Relaxed point defects in Zn2GaO2N (Cmc21)

Each is one defect in a periodic cell, named by the atoms that it adds and removes. Nearby atoms may have rearranged, and its site needn't be the most stable one. Unless it was free, the lattice is the bulk crystal's, which may come from another functional.

N in place of one Zn atom (Ga12N13O24Zn23, charge -1), loosely relaxed in r2SCAN:
72
Lattice="-9.6066 0 0 -4.8033 8.3852 0 0 0 -10.4587" pbc="T T T"
Ga -4.779 0.895 -10.436
Zn -3.231 3.716 -10.435
Zn -11.204 6.633 -10.441
N -8.698 2.094 -10.347
Zn -1.375 0.994 -10.173
O -3.171 1.809 -9.86
O -11.082 4.585 -9.901
O -8.004 4.7 -9.888
N -4.748 4.725 -9.753
O -12.861 7.285 -9.758
O -6.311 7.403 -9.847
N -9.594 7.505 -9.753
O -5.988 2.038 -9.654
Ga -9.808 1.759 -7.987
Zn -11.206 4.61 -7.859
Ga -4.837 4.701 -7.877
Ga -9.641 7.493 -7.863
Zn -6.44 1.798 -7.783
Zn -3.343 1.814 -7.846
Zn -8.097 4.572 -7.846
Zn -12.92 7.425 -7.824
Zn -6.409 7.376 -7.813
O -8.172 0.958 -7.256
N -9.667 3.562 -7.276
O -11.173 6.514 -7.263
O -3.3 3.73 -7.243
O -6.381 3.763 -7.238
O -8.124 6.488 -7.243
N -4.86 0.833 -7.102
O -1.717 0.862 -7.138
N -4.859 6.431 -7.114
Ga -9.666 3.615 -5.375
Zn -11.181 6.547 -5.254
Ga -4.834 0.844 -5.226
Zn -8.121 0.946 -5.181
Zn -1.638 0.908 -5.186
Zn -6.364 3.729 -5.237
Zn -3.294 3.709 -5.217
Ga -4.84 6.431 -5.238
Zn -8.084 6.528 -5.221
O -6.369 1.825 -4.673
O -11.178 4.614 -4.713
O -8.12 4.581 -4.717
O -12.896 7.377 -4.679
O -3.32 1.812 -4.554
N -9.72 1.924 -4.581
O -6.38 7.379 -4.568
N -4.828 4.687 -4.502
N -9.633 7.479 -4.5
Ga -9.627 1.933 -2.701
Zn -11.199 4.659 -2.698
Zn -8.024 4.652 -2.712
Zn -6.353 1.819 -2.614
Ga -4.809 4.712 -2.619
Zn -12.88 7.427 -2.618
Ga -9.625 7.515 -2.614
O -8.073 0.953 -2.498
Zn -3.22 1.814 -2.517
Zn -6.339 7.475 -2.536
N -9.616 3.72 -2.027
O -6.362 3.756 -2.026
O -3.252 3.758 -2.015
O -11.161 6.542 -2.016
O -8.063 6.551 -2.028
N -4.807 0.873 -1.875
O -1.475 1.004 -1.852
N -4.803 6.455 -1.898
N -7.878 1.346 -0.204
Ga -9.519 3.956 -0.199
Zn -6.279 3.77 -0.004
Ga -4.746 6.468 -0.005
Zn -8.01 6.636 -0.003

N in place of one Zn atom (Ga12N13O24Zn23, charge +2, atomic moments summing to 0.9 μB), loosely relaxed in r2SCAN:
72
Lattice="-9.6066 0 0 -4.8033 8.3852 0 0 0 -10.4587" pbc="T T T"
N -8.368 1.119 -10.353
Zn -11.19 6.622 -10.448
N -9.251 1.746 -10.036
O -3.171 1.825 -9.883
O -11.117 4.576 -9.888
O -8.054 4.614 -9.903
O -6.333 7.421 -9.88
N -9.612 7.525 -9.753
O -6.119 2.03 -9.746
N -4.792 4.67 -9.747
O -12.907 7.071 -9.736
Zn -3.252 1.831 -7.855
Zn -11.17 4.639 -7.85
Ga -9.609 7.512 -7.858
Zn -6.331 1.836 -7.799
Zn -8.026 4.627 -7.845
Ga -4.807 4.693 -7.835
Zn -12.855 7.392 -7.806
Zn -6.347 7.398 -7.841
O -1.544 0.928 -7.288
O -3.248 3.743 -7.285
O -8.059 6.537 -7.289
O -8.009 0.911 -7.196
N -9.598 3.705 -7.179
O -6.349 3.763 -7.243
O -11.125 6.534 -7.246
N -4.773 0.864 -7.133
Ga -9.574 1.86 -7.143
N -4.816 6.441 -7.14
Ga -4.799 0.873 -5.254
Ga -9.616 3.803 -5.254
Zn -3.25 3.755 -5.261
Ga -4.803 6.441 -5.259
Zn -8.069 6.566 -5.268
Zn -1.663 0.898 -5.176
Zn -6.341 3.749 -5.228
Zn -11.158 6.581 -5.233
Zn -7.955 0.9 -5.037
N -9.642 1.946 -4.769
O -8.051 4.654 -4.657
O -6.354 7.403 -4.652
O -6.301 1.86 -4.635
O -3.274 1.852 -4.633
O -11.169 4.659 -4.65
O -12.877 7.373 -4.633
N -4.791 4.701 -4.543
N -9.598 7.516 -4.518
Ga -9.607 1.924 -2.819
Zn -11.206 4.677 -2.653
Zn -8.014 4.666 -2.669
Ga -4.786 4.722 -2.672
Zn -6.366 7.394 -2.658
Zn -6.349 1.841 -2.586
Zn -3.3 1.879 -2.637
Zn -12.865 7.439 -2.578
Ga -9.616 7.529 -2.633
O -8.078 0.986 -2.406
O -1.521 0.984 -2.116
N -9.611 3.662 -2.036
O -6.337 3.789 -2.026
O -3.256 3.77 -2.014
O -11.143 6.557 -1.999
O -8.071 6.555 -2.005
N -4.793 0.886 -1.887
N -4.822 6.461 -1.932
Zn -1.813 0.757 -0.224
Ga -9.595 3.976 -0.231
Zn -6.357 3.734 -0.065
Ga -4.829 6.434 -0.074
Ga -4.826 0.9 -0.007
Zn -3.232 3.734 -0.01
Zn -8.07 6.576 0

N in place of one Zn atom (Ga12N13O24Zn23, charge -2, atomic moments summing to 0.7 μB), loosely relaxed in r2SCAN:
72
Lattice="-9.6066 0 0 -4.8033 8.3852 0 0 0 -10.4587" pbc="T T T"
Zn -3.192 3.742 -10.452
Ga -4.743 6.51 -10.457
Zn -6.327 3.735 -10.444
Zn -11.181 6.616 -10.443
O -3.194 1.8 -9.889
O -11.105 4.654 -9.857
O -6.217 1.925 -9.802
O -7.984 4.714 -9.829
N -4.755 4.705 -9.8
O -12.828 7.274 -9.753
O -6.376 7.293 -9.8
N -9.577 7.525 -9.784
N -9.381 2.12 -9.731
Zn -6.386 1.801 -7.871
Zn -3.213 1.82 -7.863
Ga -9.532 1.879 -7.85
Ga -4.775 4.71 -7.923
Ga -9.588 7.508 -7.901
Zn -11.12 4.628 -7.845
Zn -8.031 4.617 -7.817
Zn -6.338 7.405 -7.807
Zn -12.839 7.454 -7.827
O -1.504 0.947 -7.257
O -3.231 3.747 -7.28
O -6.311 3.762 -7.266
N -4.778 0.866 -7.183
O -11.1 6.541 -7.243
O -8.062 6.543 -7.246
O -8.043 0.946 -7.121
N -9.583 3.645 -7.132
N -4.782 6.433 -7.148
Ga -4.796 0.872 -5.306
Zn -6.317 3.754 -5.26
Zn -3.231 3.761 -5.257
Ga -4.771 6.433 -5.276
Zn -1.506 0.969 -5.184
Ga -9.605 3.62 -5.231
Zn -8.06 6.54 -5.233
Zn -11.135 6.561 -5.229
Zn -8.076 0.973 -4.948
O -3.266 1.844 -4.71
O -6.277 1.869 -4.692
O -11.138 4.645 -4.656
O -8.045 4.622 -4.668
O -12.852 7.355 -4.662
O -6.331 7.392 -4.701
N -4.779 4.702 -4.516
N -9.586 7.528 -4.527
N -9.671 1.965 -4.386
Zn -3.29 1.871 -2.697
Zn -8.033 4.61 -2.654
Zn -6.331 7.378 -2.688
O -7.932 0.907 -2.578
Zn -6.305 1.862 -2.607
Zn -11.119 4.622 -2.63
Ga -4.776 4.729 -2.624
Zn -12.835 7.405 -2.571
Ga -9.598 7.532 -2.636
Ga -9.556 1.831 -2.323
O -1.69 0.881 -2.213
O -8.053 6.54 -2.06
O -6.319 3.777 -2.033
O -3.23 3.761 -2.035
O -11.11 6.536 -2.021
N -4.774 0.886 -1.908
N -9.572 3.725 -1.898
N -4.798 6.468 -1.902
N -9.545 1.231 -0.293
Zn -1.769 0.685 -0.191
Ga -4.849 0.909 -0.019
Ga -9.516 3.826 -0.032
Zn -8.062 6.554 -0.044

N in place of one Ga atom (Ga11N13O24Zn24, charge +2), loosely relaxed in r2SCAN:
72
Lattice="-9.6066 0 0 -4.8033 8.3852 0 0 0 -10.4587" pbc="T T T"
Zn -7.847 0.831 -10.446
Zn -1.676 0.877 -10.395
O -6.341 1.859 -9.859
O -3.252 1.858 -9.859
O -11.153 4.641 -9.878
O -8.064 4.622 -9.872
N -4.8 4.707 -9.753
O -12.888 7.414 -9.84
O -6.316 7.424 -9.839
N -9.596 7.504 -9.759
N -9.68 2.138 -9.402
N -9.696 2.568 -8.28
Ga -4.806 4.702 -7.864
Zn -11.397 4.781 -7.926
Zn -7.828 4.752 -7.924
Ga -9.598 7.523 -7.862
Zn -6.362 1.792 -7.793
Zn -3.249 1.804 -7.8
Zn -12.919 7.498 -7.773
Zn -6.298 7.495 -7.778
N -9.636 3.384 -7.405
O -7.961 0.923 -7.258
O -1.623 0.942 -7.278
O -3.255 3.74 -7.253
O -8.08 6.512 -7.255
O -6.348 3.736 -7.249
O -11.112 6.523 -7.246
N -4.795 0.86 -7.123
N -4.805 6.427 -7.131
Zn -1.537 0.918 -5.352
Zn -8.048 0.917 -5.344
Ga -4.797 0.85 -5.243
Zn -6.318 3.687 -5.221
Zn -3.274 3.688 -5.216
Ga -4.799 6.437 -5.246
Zn -11.156 6.564 -5.226
Zn -8.04 6.557 -5.23
Ga -9.608 3.564 -5.094
O -8.088 4.571 -4.753
O -11.12 4.578 -4.747
O -6.351 1.798 -4.614
O -3.24 1.794 -4.618
O -12.866 7.388 -4.62
O -6.34 7.4 -4.627
N -9.6 1.819 -4.514
N -4.798 4.685 -4.533
N -9.595 7.481 -4.522
Zn -11.2 4.643 -2.678
Zn -8.019 4.638 -2.681
Ga -4.805 4.716 -2.656
Zn -6.348 1.817 -2.625
Zn -3.252 1.814 -2.625
Ga -9.608 1.86 -2.62
Zn -12.874 7.415 -2.63
Zn -6.346 7.429 -2.627
Ga -9.6 7.508 -2.645
N -9.61 3.66 -1.984
O -6.356 3.749 -2.045
O -3.251 3.747 -2.048
O -11.147 6.531 -2.033
O -8.058 6.523 -2.032
N -4.802 0.861 -1.896
O -8.082 0.961 -1.925
O -1.517 0.967 -1.906
N -4.809 6.456 -1.909
Ga -9.608 3.941 -0.172
Zn -6.309 3.74 -0.05
Zn -3.291 3.74 -0.051
Ga -4.787 0.877 -0.016
Ga -4.802 6.446 -0.03
Zn -11.164 6.604 -0.03
Zn -8.025 6.605 -0.03

N in place of one Ga atom (Ga11N13O24Zn24, charge +4), loosely relaxed in r2SCAN:
72
Lattice="-9.6066 0 0 -4.8033 8.3852 0 0 0 -10.4587" pbc="T T T"
Zn -1.695 0.861 -10.444
O -6.334 1.86 -9.857
O -3.248 1.861 -9.854
O -11.14 4.627 -9.876
O -8.066 4.615 -9.875
N -4.797 4.72 -9.75
O -12.883 7.429 -9.829
O -6.319 7.43 -9.824
N -9.599 7.51 -9.752
N -9.648 2.106 -9.391
N -9.646 2.621 -8.337
Zn -6.335 1.859 -7.852
Ga -4.8 4.728 -7.871
Zn -11.38 4.759 -7.93
Zn -7.82 4.755 -7.936
Ga -9.613 7.486 -7.87
Zn -3.301 1.863 -7.846
Zn -12.878 7.466 -7.79
Zn -6.351 7.467 -7.788
N -9.636 3.349 -7.398
O -7.79 0.866 -7.194
O -1.835 0.86 -7.195
O -6.334 3.742 -7.247
O -3.263 3.748 -7.248
O -11.129 6.513 -7.238
O -8.095 6.505 -7.238
N -4.808 0.864 -7.121
N -4.812 6.469 -7.134
Zn -8.026 0.908 -5.287
Zn -1.592 0.907 -5.286
Ga -4.799 0.851 -5.2
Zn -6.314 3.706 -5.206
Zn -3.27 3.71 -5.21
Zn -11.153 6.549 -5.21
Zn -8.05 6.535 -5.211
Ga -4.803 6.458 -5.237
Ga -9.602 3.568 -5.084
O -11.118 4.571 -4.753
O -8.08 4.563 -4.753
N -9.611 1.798 -4.552
O -6.355 1.803 -4.621
O -3.251 1.812 -4.613
O -12.858 7.392 -4.626
O -6.356 7.387 -4.615
N -4.793 4.7 -4.537
N -9.598 7.479 -4.518
Zn -11.202 4.644 -2.676
Zn -8.008 4.64 -2.676
Ga -4.803 4.722 -2.65
Zn -6.337 1.834 -2.619
Zn -3.25 1.829 -2.598
Ga -9.605 1.855 -2.638
Zn -12.863 7.405 -2.627
Zn -6.357 7.416 -2.614
Ga -9.606 7.498 -2.633
O -8.069 0.965 -1.971
N -9.606 3.656 -2.018
O -6.35 3.752 -2.046
O -3.253 3.755 -2.048
O -11.151 6.529 -2.029
O -8.062 6.525 -2.028
N -4.8 0.863 -1.905
O -1.519 0.965 -1.939
N -4.806 6.465 -1.909
Ga -9.604 3.962 -0.215
Zn -6.305 3.759 -0.056
Zn -3.285 3.76 -0.052
Zn -7.826 0.82 -0.046
Ga -4.784 0.873 -0.03
Ga -4.8 6.46 -0.03
Zn -11.163 6.593 -0.028
Zn -8.031 6.598 -0.026

N in place of one Ga atom (Ga11N13O24Zn24, charge -2), loosely relaxed in r2SCAN:
72
Lattice="-9.6066 0 0 -4.8033 8.3852 0 0 0 -10.4587" pbc="T T T"
Zn -8.125 1.026 -10.312
Zn -1.497 1.032 -10.277
O -11.229 4.75 -9.976
O -6.376 1.871 -9.865
O -3.257 1.884 -9.88
O -8.061 4.719 -9.922
O -12.926 7.475 -9.85
N -4.835 4.722 -9.769
N -9.616 7.549 -9.753
O -6.336 7.478 -9.85
N -9.563 2.259 -9.439
N -9.314 2.345 -8.131
Zn -11.208 4.596 -7.974
Zn -7.976 4.678 -7.927
Ga -4.817 4.674 -7.879
Ga -9.618 7.518 -7.852
Zn -6.359 1.789 -7.818
Zn -3.194 1.811 -7.831
Zn -12.874 7.353 -7.802
Zn -6.336 7.449 -7.794
N -9.6 3.499 -7.496
O -6.373 3.728 -7.266
O -3.258 3.747 -7.277
O -11.078 6.419 -7.281
O -8.092 6.496 -7.257
O -1.687 0.849 -7.199
O -7.615 0.608 -7.052
N -4.75 0.879 -7.141
N -4.826 6.398 -7.133
Ga -9.612 3.497 -5.438
Zn -8.054 0.876 -5.254
Ga -4.804 0.864 -5.263
Zn -1.546 0.902 -5.299
Zn -11.173 6.522 -5.27
Zn -6.363 3.69 -5.23
Zn -3.25 3.696 -5.247
Ga -4.811 6.417 -5.247
Zn -8.065 6.521 -5.236
O -11.094 4.544 -4.772
O -8.131 4.544 -4.769
O -6.334 1.811 -4.576
O -3.254 1.8 -4.593
O -12.88 7.324 -4.57
O -6.355 7.365 -4.6
N -9.595 1.841 -4.536
N -4.811 4.66 -4.546
N -9.621 7.488 -4.549
Zn -11.163 4.643 -2.719
Zn -8.08 4.641 -2.711
Ga -4.821 4.72 -2.665
Ga -9.62 7.53 -2.668
Zn -6.381 1.825 -2.578
Zn -3.235 1.825 -2.588
Ga -9.61 1.927 -2.645
Zn -12.881 7.452 -2.574
Zn -6.357 7.471 -2.582
O -6.38 3.772 -2.057
O -3.26 3.771 -2.067
O -11.153 6.555 -2.054
O -8.077 6.553 -2.058
N -4.807 0.879 -1.899
O -8.105 0.986 -1.902
O -1.506 0.999 -1.887
N -9.619 3.689 -1.938
N -4.823 6.457 -1.905
Zn -3.292 3.776 -0.053
Ga -9.649 3.867 -0.072
Ga -4.809 0.913 -0.01
Zn -6.378 3.77 -0.043
Ga -4.831 6.476 -0.019
Zn -8.044 6.647 -0.034
Zn -11.198 6.675 -0.037

N in place of one Ga atom (Ga11N13O24Zn24, charge +3, atomic moments summing to 0.9 μB), loosely relaxed in r2SCAN:
72
Lattice="-9.6066 0 0 -4.8033 8.3852 0 0 0 -10.4587" pbc="T T T"
Zn -1.704 0.856 -10.443
O -6.335 1.861 -9.86
O -3.255 1.859 -9.858
O -11.141 4.627 -9.875
O -8.067 4.618 -9.875
O -12.883 7.426 -9.83
O -6.321 7.426 -9.831
N -9.6 7.51 -9.752
N -4.795 4.715 -9.744
N -9.636 2.104 -9.412
N -9.637 2.615 -8.354
Ga -4.799 4.727 -7.86
Zn -11.388 4.758 -7.924
Zn -7.82 4.755 -7.929
Ga -9.609 7.481 -7.867
Zn -6.337 1.845 -7.842
Zn -3.29 1.846 -7.838
Zn -12.891 7.468 -7.779
Zn -6.33 7.465 -7.782
N -9.627 3.345 -7.418
O -7.83 0.884 -7.213
O -1.787 0.881 -7.22
O -6.337 3.738 -7.25
O -3.262 3.738 -7.249
O -11.122 6.507 -7.242
O -8.098 6.502 -7.243
N -4.809 0.85 -7.115
N -4.807 6.454 -7.129
Zn -8.03 0.913 -5.288
Zn -1.576 0.914 -5.297
Ga -4.804 0.85 -5.197
Zn -6.314 3.708 -5.209
Zn -3.276 3.705 -5.205
Ga -4.801 6.448 -5.239
Zn -11.159 6.555 -5.214
Zn -8.043 6.552 -5.213
Ga -9.604 3.571 -5.063
O -8.083 4.573 -4.752
O -11.12 4.578 -4.748
O -6.349 1.811 -4.621
O -3.258 1.808 -4.618
O -12.864 7.39 -4.619
O -6.345 7.395 -4.621
N -9.608 1.81 -4.539
N -4.795 4.699 -4.527
N -9.6 7.478 -4.518
Zn -11.206 4.649 -2.679
Zn -8.005 4.645 -2.683
Zn -6.344 1.829 -2.624
Zn -3.254 1.823 -2.617
Ga -9.607 1.859 -2.638
Ga -4.799 4.721 -2.648
Zn -12.869 7.41 -2.627
Zn -6.349 7.417 -2.622
Ga -9.604 7.5 -2.637
O -8.078 0.966 -1.953
N -9.606 3.662 -2.016
O -3.249 3.748 -2.042
O -6.351 3.753 -2.042
O -11.149 6.53 -2.024
O -8.061 6.524 -2.026
N -4.803 0.862 -1.908
O -1.518 0.969 -1.932
N -4.806 6.462 -1.904
Ga -9.604 3.964 -0.214
Zn -6.304 3.759 -0.054
Zn -3.287 3.755 -0.051
Zn -7.838 0.828 -0.027
Ga -4.788 0.872 -0.035
Ga -4.799 6.454 -0.027
Zn -11.166 6.597 -0.025
Zn -8.031 6.602 -0.028

N in place of one Ga atom (Ga11N13O24Zn24, charge +1, atomic moments summing to 0.8 μB), loosely relaxed in r2SCAN:
72
Lattice="-9.6066 0 0 -4.8033 8.3852 0 0 0 -10.4587" pbc="T T T"
Zn -8.019 0.953 -10.349
Zn -1.562 0.962 -10.338
O -6.357 1.871 -9.871
O -3.246 1.867 -9.874
O -11.169 4.683 -9.904
O -8.035 4.681 -9.907
N -4.796 4.722 -9.756
O -12.895 7.455 -9.844
N -9.603 7.527 -9.758
O -6.314 7.456 -9.848
N -9.62 2.197 -9.407
N -9.639 2.356 -8.143
Zn -11.277 4.691 -7.927
Zn -7.946 4.679 -7.928
Ga -4.801 4.713 -7.866
Ga -9.603 7.513 -7.863
Zn -6.353 1.817 -7.815
Zn -3.268 1.822 -7.826
Zn -12.887 7.473 -7.783
Zn -6.329 7.463 -7.791
N -9.611 3.43 -7.443
O -3.245 3.748 -7.26
O -6.356 3.752 -7.261
O -11.115 6.496 -7.257
O -8.089 6.491 -7.263
O -7.931 0.911 -7.237
O -1.686 0.907 -7.246
N -4.805 0.861 -7.13
N -4.804 6.442 -7.135
Zn -8.041 0.894 -5.307
Zn -1.547 0.897 -5.314
Ga -9.605 3.497 -5.327
Ga -4.798 0.846 -5.245
Zn -6.334 3.695 -5.225
Zn -3.26 3.692 -5.219
Ga -4.798 6.433 -5.249
Zn -11.147 6.519 -5.231
Zn -8.052 6.516 -5.234
O -11.09 4.538 -4.769
O -8.116 4.535 -4.771
O -6.348 1.796 -4.609
O -3.248 1.791 -4.608
O -12.856 7.368 -4.61
O -6.348 7.374 -4.617
N -9.601 1.813 -4.53
N -4.797 4.679 -4.539
N -9.598 7.474 -4.531
Zn -11.157 4.628 -2.692
Zn -8.056 4.626 -2.694
Ga -4.801 4.721 -2.658
Ga -9.604 7.51 -2.651
Zn -6.367 1.825 -2.602
Zn -3.241 1.821 -2.599
Ga -9.607 1.898 -2.643
Zn -12.866 7.444 -2.601
Zn -6.349 7.447 -2.603
O -6.359 3.764 -2.055
O -3.243 3.761 -2.055
O -11.148 6.535 -2.047
O -8.06 6.531 -2.049
N -4.806 0.87 -1.909
O -8.097 0.982 -1.9
O -1.507 0.985 -1.895
N -9.607 3.662 -1.935
N -4.805 6.463 -1.911
Ga -9.601 3.866 -0.086
Ga -4.8 0.891 -0.025
Zn -6.321 3.77 -0.048
Zn -3.272 3.767 -0.047
Ga -4.801 6.465 -0.027
Zn -11.174 6.627 -0.034
Zn -8.031 6.627 -0.035

N in place of one Ga atom (Ga11N13O24Zn24, charge -1, atomic moments summing to 0.7 μB), loosely relaxed in r2SCAN:
72
Lattice="-9.6066 0 0 -4.8033 8.3852 0 0 0 -10.4587" pbc="T T T"
Zn -8.113 1.039 -10.296
Zn -1.484 1.073 -10.242
O -11.206 4.726 -9.976
O -6.358 1.877 -9.871
O -3.27 1.887 -9.887
O -8.041 4.736 -9.939
O -12.909 7.478 -9.867
O -6.321 7.501 -9.866
N -4.821 4.735 -9.773
N -9.614 7.547 -9.75
N -9.56 2.22 -9.492
N -9.265 2.314 -8.119
Zn -11.203 4.559 -7.963
Zn -8.02 4.668 -7.922
Ga -4.831 4.685 -7.884
Zn -6.398 1.795 -7.808
Zn -3.232 1.82 -7.832
Zn -12.87 7.338 -7.808
Ga -9.627 7.52 -7.846
Zn -6.331 7.463 -7.795
N -9.599 3.519 -7.476
O -6.378 3.735 -7.278
O -3.282 3.75 -7.277
O -11.079 6.398 -7.283
O -8.089 6.506 -7.273
O -1.758 0.832 -7.174
N -4.779 0.883 -7.141
N -4.831 6.405 -7.135
O -7.581 0.556 -7.015
Ga -9.605 3.505 -5.45
Ga -4.812 0.863 -5.263
Zn -1.542 0.906 -5.298
Zn -3.256 3.692 -5.251
Zn -11.172 6.521 -5.282
Zn -8.061 6.525 -5.265
Zn -8.064 0.875 -5.247
Zn -6.364 3.688 -5.249
Ga -4.813 6.418 -5.248
O -11.098 4.537 -4.771
O -8.123 4.551 -4.768
O -6.336 1.817 -4.569
O -3.262 1.801 -4.583
O -12.88 7.314 -4.56
O -6.354 7.362 -4.595
N -9.619 7.48 -4.552
N -9.598 1.85 -4.537
N -4.814 4.659 -4.549
Zn -11.163 4.64 -2.711
Zn -8.077 4.651 -2.708
Ga -4.821 4.722 -2.669
Ga -9.622 7.527 -2.671
Zn -6.381 1.831 -2.576
Zn -3.242 1.827 -2.582
Ga -9.612 1.933 -2.644
Zn -12.88 7.451 -2.571
Zn -6.358 7.482 -2.579
O -6.378 3.777 -2.054
O -3.261 3.775 -2.064
O -11.155 6.553 -2.052
O -8.074 6.561 -2.057
N -4.813 0.874 -1.901
O -8.105 0.989 -1.913
O -1.509 1.008 -1.895
N -9.615 3.695 -1.944
N -4.827 6.46 -1.911
Ga -9.616 3.841 -0.068
Ga -4.81 0.905 -0.013
Zn -6.365 3.777 -0.038
Zn -3.278 3.782 -0.045
Ga -4.821 6.487 -0.025
Zn -11.181 6.648 -0.027
Zn -8.036 6.658 -0.026

Zn in place of one O atom (Ga12N12O23Zn25, charge +2), relaxed in r2SCAN:
72
Lattice="-9.6066 0 0 -4.8033 8.3852 0 0 0 -10.4587" pbc="T T T"
Zn -1.555 0.939 -10.412
Ga -9.609 3.664 -10.443
O -6.317 1.866 -10.117
O -3.298 1.813 -9.865
O -8.069 4.635 -9.861
O -12.877 7.407 -9.914
O -6.363 7.403 -9.865
O -11.163 4.606 -9.848
N -4.806 4.689 -9.761
N -9.617 7.517 -9.798
N -9.579 1.89 -9.747
Zn -5.833 2.286 -8.339
Ga -9.548 1.883 -7.853
Zn -8.068 4.669 -7.854
Ga -4.75 4.809 -7.878
Zn -12.879 7.417 -7.926
Zn -6.378 7.424 -7.857
Ga -9.641 7.515 -7.924
Zn -3.218 1.829 -7.84
Zn -11.142 4.595 -7.843
O -1.541 0.964 -7.264
O -3.267 3.748 -7.277
O -6.315 3.831 -7.286
O -11.178 6.548 -7.293
O -8.102 6.594 -7.275
N -4.972 0.919 -7.188
N -9.574 3.64 -7.137
N -4.796 6.528 -7.141
Zn -7.164 1.056 -6.764
Ga -4.788 0.859 -5.255
Ga -4.826 6.443 -5.256
Zn -11.163 6.507 -5.259
Zn -1.575 0.93 -5.248
Ga -9.615 3.657 -5.249
Zn -6.38 3.76 -5.243
Zn -3.248 3.761 -5.25
Zn -8.054 6.527 -5.249
O -6.455 1.767 -4.82
O -3.287 1.832 -4.697
O -11.155 4.616 -4.651
O -8.078 4.613 -4.651
N -4.818 4.685 -4.567
O -12.87 7.317 -4.561
O -6.354 7.414 -4.646
N -9.62 7.492 -4.592
Zn -8.22 0.831 -4.538
N -9.73 1.952 -4.449
Zn -3.253 1.85 -2.663
Ga -4.816 4.708 -2.684
Ga -9.613 7.479 -2.701
Zn -11.178 4.624 -2.621
Zn -8.107 4.638 -2.633
Zn -6.382 7.428 -2.616
Zn -6.373 1.856 -2.542
Ga -9.727 1.965 -2.549
Zn -12.864 7.315 -2.499
O -8.107 0.944 -2.132
O -6.378 3.763 -2.102
O -8.085 6.545 -2.052
N -4.807 0.859 -2.032
O -1.601 0.947 -1.974
O -3.284 3.749 -2.049
O -11.132 6.536 -2.026
N -9.633 3.695 -1.865
N -4.862 6.431 -1.913
Ga -4.758 0.822 -0.159
Zn -6.383 3.866 -0.12
Zn -8.059 0.933 -0.042
Zn -3.249 3.74 -0.027
Ga -4.837 6.444 -0.036
Zn -11.144 6.505 -0.007
Zn -8.068 6.542 -0.031

Zn in place of one O atom (Ga12N12O23Zn25, charge +4), relaxed in r2SCAN:
72
Lattice="-9.6066 0 0 -4.8033 8.3852 0 0 0 -10.4587" pbc="T T T"
O -12.844 7.419 -10.061
O -6.363 1.866 -9.961
O -11.169 4.622 -9.851
O -8.08 4.635 -9.854
O -6.358 7.428 -9.914
O -3.323 1.828 -9.828
N -9.639 1.897 -9.782
N -4.814 4.758 -9.782
N -9.608 7.508 -9.823
Zn -12.899 7.018 -8.223
Zn -6.163 2.11 -8.075
Ga -9.983 2.066 -7.987
Ga -9.563 7.44 -7.975
Zn -3.41 1.839 -7.85
Zn -8.107 4.642 -7.864
Ga -4.857 4.761 -7.903
Zn -6.386 7.431 -7.921
Zn -11.234 4.599 -7.849
O -1.709 0.966 -7.279
O -3.347 3.736 -7.287
O -11.176 6.556 -7.28
O -8.071 6.562 -7.277
O -6.381 3.817 -7.249
N -4.8 6.544 -7.199
N -5.114 0.79 -7.098
N -9.646 3.664 -7.138
Zn -11.59 8.319 -6.357
Zn -1.547 0.935 -5.255
Zn -3.277 3.762 -5.261
Zn -8.009 6.542 -5.253
Ga -4.758 6.526 -5.311
Ga -4.728 0.925 -5.15
Ga -9.597 3.64 -5.248
Zn -6.342 3.837 -5.212
Zn -11.004 6.329 -4.994
O -12.722 7.539 -4.887
O -3.225 1.865 -4.674
O -8.087 4.626 -4.665
O -6.312 7.434 -4.704
O -6.282 1.903 -4.615
O -11.165 4.514 -4.603
N -4.765 4.79 -4.586
N -9.571 7.525 -4.565
Zn -8.027 1.112 -4.507
N -9.693 1.934 -4.487
Ga -4.798 4.765 -2.699
Ga -9.568 7.525 -2.66
Zn -6.38 7.457 -2.681
Zn -3.256 1.887 -2.622
Ga -9.721 1.976 -2.577
Zn -11.198 4.6 -2.561
Zn -8.081 4.659 -2.635
Zn -6.296 1.949 -2.505
Zn -12.823 7.441 -2.486
O -8.072 1.014 -2.128
O -6.347 3.842 -2.058
O -11.128 6.557 -2.116
O -8.053 6.565 -2.062
N -4.793 0.886 -1.963
O -1.595 0.968 -2.02
O -3.303 3.778 -2.025
N -4.817 6.516 -2.01
N -9.614 3.706 -1.891
Ga -4.804 0.862 -0.094
Zn -6.374 3.839 -0.062
Zn -11.096 6.492 -0.106
Zn -8.047 6.536 -0.057
Ga -4.864 6.467 -0.14
Zn -1.623 0.94 -0.032
Zn -8.072 0.98 -0.044
Ga -9.605 3.698 -0.023
Zn -3.285 3.752 -0.009
